Relaxed structures from a DFT study of these cases:
- a bilayer of WSSe (S-W-Se from the bottom) on WSSe (Se-W-S from the bottom) in AbA BcB stacking; sites lettered from the bottom, anions in capitals
- a bilayer of WSSe (S-W-Se from the bottom) on WSSe (Se-W-S from the bottom) midway between AbA BcB and AbA CaC stacking; sites lettered from the bottom, anions in capitals

They can include metastable forms, forms that only their symmetry keeps from distorting, and reference structures, such as a clean host or a free molecule. Many lattices were held, and may come from another functional.

A free-standing sheet (1 S, 1 Se and 1 W atoms), relaxed in r2SCAN+rVV10 with the lattice free:
3
Lattice="2.803 -1.6183 0 2.803 1.6183 0 0 0 18" pbc="T T F"
S 0 0 7.384
W 1.869 0 8.916
Se 0 0 10.616

A free-standing sheet (2 S, 2 Se and 2 W atoms), relaxed in r2SCAN+rVV10:
6
Lattice="2.803 -1.6183 0 2.803 1.6183 0 0 0 24" pbc="T T F"
Se 0 0 7.219
W 1.869 0 8.919
S 0 0 10.451
S 1.869 0 13.549
W 3.737 0 15.081
Se 1.869 0 16.782

A free-standing sheet (2 S, 2 Se and 2 W atoms), relaxed in r2SCAN+rVV10 with the layers' lateral shift held:
6
Lattice="2.803 -1.6183 0 2.803 1.6183 0 0 0 24" pbc="T T F"
Se 0 0 7.168
W 1.869 0 8.869
S 0 0 10.4
S 2.803 0 13.6
W 4.672 0 15.131
Se 2.803 0 16.832

A free-standing sheet (1 S, 1 Se and 1 W atoms), relaxed in rev-vdW-DF2 with the lattice free:
3
Lattice="2.8004 -1.6168 0 2.8004 1.6168 0 0 0 18" pbc="T T F"
S 0 0 7.369
W 1.867 0 8.914
Se 0 0 10.633

A free-standing sheet (2 S, 2 Se and 2 W atoms), relaxed in rev-vdW-DF2:
6
Lattice="2.8004 -1.6168 0 2.8004 1.6168 0 0 0 24" pbc="T T F"
Se 0 0 7.23
W 1.867 0 8.95
S 0 0 10.496
S 1.867 0 13.505
W 3.734 0 15.05
Se 1.867 0 16.77

A free-standing sheet (2 S, 2 Se and 2 W atoms), relaxed in rev-vdW-DF2 with the layers' lateral shift held:
6
Lattice="2.8004 -1.6168 0 2.8004 1.6168 0 0 0 24" pbc="T T F"
Se 0 0 7.173
W 1.867 0 8.893
S 0 0 10.439
S 2.801 0 13.561
W 4.667 0 15.107
Se 2.8 0 16.827

A free-standing sheet (1 S, 1 Se and 1 W atoms), relaxed in LDA with the lattice free:
3
Lattice="2.7634 -1.5954 0 2.7634 1.5954 0 0 0 18" pbc="T T F"
S 0 0 7.383
W 1.842 0 8.914
Se 0 0 10.618

A free-standing sheet (2 S, 2 Se and 2 W atoms), relaxed in LDA:
6
Lattice="2.7634 -1.5954 0 2.7634 1.5954 0 0 0 24" pbc="T T F"
Se 0 0 7.319
W 1.842 0 9.022
S 0 0 10.555
S 1.842 0 13.445
W 3.685 0 14.977
Se 1.842 0 16.682

A free-standing sheet (2 S, 2 Se and 2 W atoms), relaxed in LDA with the layers' lateral shift held:
6
Lattice="2.7634 -1.5954 0 2.7634 1.5954 0 0 0 24" pbc="T T F"
Se -0.001 0 7.247
W 1.842 0 8.952
S 0 0 10.484
S 2.764 0 13.516
W 4.606 0 15.048
Se 2.763 0 16.753
